Relaxed surfaces of ZrCr5P3 (P21/m)

Miller indices refer to the conventional cell with roughly a = 7.0 Å, b = 3.6 Å, c = 9.5 Å, beta = 100.5°. A slab's termination, or an adsorbate's site, needn't be the most stable one. Unless it was free, the lattice is the bulk crystal's, which may come from another functional.

A (21-2) slab (50 Cr, 30 P and 10 Zr atoms), relaxed in r2SCAN:
90
Lattice="10.227 0 0 3.8014 10.0476 0 0 0 25.6841" pbc="T T F"
P 3.908 7.128 7.349
Cr 9.845 2.973 7.472
P 7.6 3.853 7.459
P 9.051 7.183 7.532
Cr 11.579 6.677 7.845
Cr 5.377 3.322 8.047
Cr 5.184 9.038 8.02
Cr 12.772 9.019 7.991
Cr 7.66 9.096 8.037
Cr 10.313 9.172 7.974
Cr 3.538 4.933 8.086
Zr 6.403 6.215 8.079
P 10.243 0.924 8.536
P 5.126 1.037 8.516
Cr 7.691 1.568 8.512
Zr 2.578 1.933 8.515
P 11.514 4.328 8.531
Cr 9.252 5.127 8.672
Cr 7.371 3.979 9.899
P 5.11 4.765 9.918
P 11.44 8.085 9.87
P 6.386 8.159 9.943
Cr 8.936 7.6 10.055
Zr 3.815 7.17 10.286
Cr 1.225 0.06 10.44
Cr 3.849 0.071 10.418
Cr 2.847 4.209 10.442
Cr 10.126 10.011 10.405
Cr 12.749 10.024 10.426
Cr 11.199 5.818 10.453
Zr 10.193 2.897 10.647
Cr 5.093 2.466 10.829
P 7.603 1.923 11.019
P 8.938 5.329 11.049
P 2.567 1.978 11.121
Cr 6.692 6.118 11.091
P 8.845 9.041 12.221
Cr 4.759 4.937 12.252
P 2.516 5.717 12.256
P 3.799 9.099 12.286
Cr 6.314 8.579 12.439
Zr 11.44 8.142 12.644
Cr 1.231 1.017 12.824
Cr 8.923 1.027 12.832
Cr 10.501 5.185 12.823
Cr 3.815 0.944 12.861
Cr 6.35 0.933 12.852
Cr 8.574 6.823 12.862
Zr 7.635 3.866 13.041
Cr 2.534 3.43 13.246
P 5.049 2.909 13.398
P 6.332 6.291 13.428
Cr 4.089 7.071 13.432
P 10.229 2.967 13.463
Cr 12.383 5.89 14.593
P 10.137 6.678 14.636
P 6.281 10.03 14.564
P 7.671 0.038 14.666
Cr 3.754 9.542 14.855
Zr 8.882 9.111 15.037
Cr 3.821 1.901 15.244
Cr 7.876 6.19 15.231
Cr 6.001 7.799 15.243
Cr 1.197 1.89 15.266
Cr 6.325 1.984 15.259
Cr 8.948 1.997 15.279
Zr 5.032 4.838 15.399
Cr 10.138 4.408 15.63
P 2.461 3.849 15.742
P 7.634 3.923 15.814
P 3.738 7.243 15.766
Cr 11.704 8.029 15.785
Cr 9.823 6.881 17.013
P 5.03 1.036 17.148
Zr 2.468 0.027 17.169
Cr 7.583 0.393 17.173
P 10.147 0.923 17.168
P 7.561 7.68 17.154
Cr 1.187 2.912 17.647
Zr 2.444 5.793 17.605
Cr 5.309 7.075 17.598
Cr 3.471 8.686 17.638
Cr 8.761 2.836 17.711
Cr 3.664 2.97 17.664
Cr 6.303 2.989 17.693
Cr 7.495 5.331 17.839
P 10.024 4.825 18.153
P 11.475 8.155 18.226
Cr 9.229 9.035 18.212
P 4.94 4.88 18.335

A (211) slab (50 Cr, 30 P and 10 Zr atoms), relaxed in r2SCAN:
90
Lattice="10.227 0 0 1.3456 10.0346 0 0 0 25.7063" pbc="T T F"
P 2.659 2.897 7.38
P 7.831 2.866 7.546
P 6.367 6.177 7.463
Cr 8.611 7.034 7.465
Cr 10.363 3.35 7.877
Cr 9.064 0.865 7.958
Cr 1.308 0.975 8.027
Cr 6.394 1.003 8.033
Cr 3.944 1.002 8.074
Zr 5.158 3.836 8.091
Cr 2.315 5.113 8.082
Cr 4.153 6.742 8.062
P 10.291 5.712 8.544
Zr 1.391 8.112 8.526
Cr 6.425 8.463 8.528
P 3.921 9.048 8.512
P 9.006 9.056 8.558
Cr 8.027 4.909 8.683
P 10.192 1.912 9.875
P 3.878 5.288 9.929
Cr 6.144 6.039 9.904
P 5.157 1.923 9.992
Cr 7.721 2.417 10.084
Zr 2.572 2.883 10.294
Cr 3.775 0.037 10.435
Cr 7.732 9.968 10.424
Cr 10.23 9.987 10.433
Cr 1.314 0.019 10.455
Cr 9.973 4.201 10.453
Cr 1.62 5.854 10.455
Zr 8.974 7.127 10.668
Cr 3.842 7.611 10.769
P 6.362 8.083 11.014
Cr 5.463 3.947 11.118
P 7.714 4.702 11.056
P 1.351 8.106 11.133
P 7.598 0.99 12.226
P 2.593 0.969 12.315
P 1.289 4.333 12.263
Cr 3.534 5.102 12.259
Cr 5.124 1.438 12.509
Zr 10.191 1.914 12.645
Cr 9.275 4.87 12.831
Cr 5.139 8.999 12.839
Cr 7.706 8.997 12.824
Cr 7.345 3.218 12.877
Cr 2.599 9.123 12.869
Cr 10.26 9.125 12.884
Zr 6.429 6.174 13.063
Cr 1.269 6.649 13.199
Cr 2.859 2.985 13.449
P 5.104 3.754 13.446
P 3.8 7.119 13.393
P 9.022 7.098 13.483
Cr 0.93 4.141 14.591
P 6.388 10.016 14.575
P 0.031 0.005 14.695
P 8.906 3.386 14.652
Cr 2.551 0.476 14.939
Zr 7.646 0.961 15.041
Cr 4.773 2.234 15.253
Cr 6.647 3.887 15.255
Cr 2.618 8.05 15.273
Cr 5.079 8.068 15.254
Cr 7.736 8.135 15.275
Cr 10.234 8.154 15.284
Zr 3.821 5.204 15.415
Cr 8.898 5.671 15.625
P 1.236 6.165 15.717
Cr 10.476 2.049 15.804
P 2.515 2.8 15.78
P 6.428 6.175 15.833
Cr 8.593 3.178 17.026
P 6.329 2.376 17.164
P 3.818 9.074 17.196
P 8.96 9.067 17.15
Cr 1.314 9.66 17.18
Zr 6.348 10.011 17.183
Cr 2.24 1.346 17.647
Cr 4.078 2.974 17.627
Zr 1.235 4.251 17.617
Cr 2.449 7.086 17.635
Cr 5.085 7.113 17.682
Cr 10.226 7.085 17.676
Cr 6.257 4.738 17.832
Cr 7.556 7.223 17.75
Cr 8.009 1.053 18.244
P 10.253 1.911 18.245
P 8.789 5.222 18.163
P 3.734 5.191 18.328

A (001) slab (20 Cr, 12 P and 4 Zr atoms, net moment 0.1 μB), relaxed in r2SCAN with the first 16 atoms held:
36
Lattice="3.6395 0 0 0 7.1839 0 0 0 32.2875" pbc="T T F"
Cr 2.73 4.49 12.87
Cr 0.91 6.271 12.866
Cr 2.73 0.912 12.973
Cr 0.91 2.694 12.969
P 2.73 2.769 14.511
P 2.73 6.238 14.468
Cr 0.91 4.532 15.023
Zr 0.91 0.893 15.508
Cr 2.73 3.149 16.805
Cr 2.73 5.854 16.78
P 0.91 4.508 17.508
P 2.73 0.904 17.611
Cr 0.91 2.262 18.314
Cr 0.91 6.742 18.339
Zr 2.73 4.519 19.612
Cr 2.73 0.88 20.096
Cr 2.73 0.466 7.416
Cr 2.73 4.909 7.422
P 0.91 6.282 8.07
P 2.73 2.682 8.203
Cr 0.91 1.317 9.037
Cr 0.91 4.057 9.009
Zr 2.73 6.286 10.37
Cr 2.73 2.663 10.755
P 0.91 4.423 11.329
P 0.91 0.943 11.374
P 0.91 2.633 20.603
P 0.91 6.365 20.652
Cr 0.91 4.489 22.143
Cr 2.73 2.701 22.167
Cr 2.73 6.306 22.221
Cr 0.91 0.916 22.269
P 2.73 4.471 23.847
P 2.73 0.958 23.902
Cr 0.91 2.758 24.264
Zr 0.91 6.281 24.492

A (100) slab (20 Cr, 12 P and 4 Zr atoms), relaxed in r2SCAN:
36
Lattice="3.6395 0 0 0 9.4476 0 0 0 28.5246" pbc="T T F"
Cr 2.73 5.767 7.382
P 0.91 1.049 7.701
Cr 2.73 8.876 7.825
P 0.91 4.416 8.814
Cr 0.91 6.842 8.853
Zr 2.73 2.332 9.235
Cr 0.91 9.262 9.754
P 2.73 7.748 10.139
Cr 2.73 5.362 10.174
P 0.91 1.697 11.29
Cr 0.91 4.051 11.268
Cr 2.73 0.144 11.609
Zr 0.91 7.061 12.114
P 2.73 4.999 12.522
Cr 2.73 2.576 12.969
Cr 0.91 0.465 13.349
P 2.73 8.424 13.752
Cr 0.91 4.564 13.971
Cr 2.73 6.231 14.556
P 0.91 2.371 14.775
Cr 2.73 0.882 15.178
Cr 0.91 8.219 15.558
P 0.91 5.796 16.005
Zr 2.73 3.734 16.413
Cr 0.91 1.203 16.918
P 2.73 9.097 17.237
Cr 2.73 6.744 17.259
P 0.91 3.047 18.388
Cr 0.91 5.433 18.353
Cr 2.73 1.532 18.773
Zr 0.91 8.463 19.292
Cr 2.73 3.953 19.674
P 2.73 6.378 19.713
Cr 0.91 1.919 20.702
P 2.73 0.298 20.826
Cr 0.91 5.028 21.144
